Relaxed structures: GaSb/GaAs0.1875Sb0.8125 on InAs0.6875P0.3125(001)

Each layer is strained to the substrate's lattice, and an alloy is one quasirandom cell.

A superlattice of the two layers (As5Ga48Sb43), relaxed in r2SCAN:
96
Lattice="8.5178 0 0 0 8.5178 0 0 0 36.6204" pbc="T T T"
Ga 8.515 0.101 0.726
Ga 0.03 4.153 0.693
Ga 4.264 0.006 0.822
Ga 4.231 4.252 0.786
Sb 2.107 0.022 2.315
Sb 6.413 0.023 2.321
Sb 2.106 4.233 2.32
Sb 6.411 4.236 2.268
Ga 2.1 6.389 3.837
Ga 6.419 6.375 3.823
Ga 2.128 2.126 3.887
Ga 6.391 2.144 3.869
Sb 4.264 2.133 5.415
Sb 8.514 2.133 5.423
Sb 4.262 6.385 5.359
Sb 8.515 6.384 5.414
Ga 4.259 4.273 6.942
Ga 4.262 8.504 6.938
Ga 0 4.261 6.965
Ga 8.515 8.516 6.96
Sb 2.135 4.264 8.5
Sb 6.384 4.264 8.5
Sb 2.135 8.514 8.5
Sb 6.384 8.513 8.5
Ga 2.133 2.133 10.049
Ga 6.386 2.13 10.044
Ga 6.387 6.388 10.049
Ga 2.131 6.386 10.054
Sb 4.263 2.134 11.596
Sb 8.515 2.134 11.598
Sb 4.263 6.385 11.597
Sb 8.514 6.385 11.597
Ga 4.256 0 13.133
Ga 0.002 8.515 13.14
Ga 4.273 4.26 13.15
Ga 8.504 4.263 13.156
Sb 2.134 4.266 14.676
Sb 6.384 4.264 14.732
Sb 2.134 8.512 14.683
Sb 6.383 8.513 14.677
Ga 2.13 2.136 16.209
Ga 6.387 2.1 16.247
Ga 2.145 6.383 16.235
Ga 6.372 6.419 16.268
Sb 0.017 2.113 17.767
Sb 4.24 2.112 17.774
Sb 0.016 6.408 17.773
Sb 4.242 6.406 17.834
Ga 0.101 0.004 19.347
Ga 4.269 4.229 19.324
Ga 8.505 4.259 19.276
Ga 4.154 0.032 19.393
As 2.104 0.027 20.823
Sb 6.409 0.022 20.811
Sb 2.106 4.241 20.812
Sb 6.411 4.234 20.869
Ga 2.12 6.484 22.216
Ga 2.04 2.045 22.311
Ga 6.393 6.42 22.337
Ga 6.499 2.091 22.428
As 0.045 2.084 23.826
Sb 4.234 2.093 23.816
Sb 0.036 6.413 23.816
Sb 4.219 6.428 23.81
Ga 0.025 4.154 25.222
Ga 0.092 0.081 25.326
Ga 4.246 4.258 25.294
Ga 4.155 0.005 25.403
As 2.109 0.019 26.804
Sb 6.398 0.016 26.806
Sb 2.118 4.245 26.807
Sb 6.407 4.241 26.809
Ga 2.113 6.49 28.234
Ga 2.127 2.033 28.257
Ga 6.404 6.409 28.344
Ga 6.385 2.108 28.371
Sb 0.038 6.43 29.848
Sb 4.221 6.428 29.849
Sb 0.036 2.091 29.85
Sb 4.217 2.093 29.852
Ga 4.226 4.247 31.348
Ga 0.032 4.262 31.321
Ga 0.094 0.001 31.452
Ga 4.159 0.017 31.47
As 2.11 0.019 32.908
Sb 6.4 0.011 32.906
Sb 2.112 4.249 32.904
Sb 6.405 4.238 32.851
Ga 2.123 6.489 34.316
Ga 2.044 2.039 34.394
Ga 6.387 6.373 34.383
Ga 6.491 2.133 34.458
As 0.021 2.11 35.873
Sb 4.251 2.113 35.884
Sb 0.014 6.402 35.885
Sb 4.239 6.404 35.89
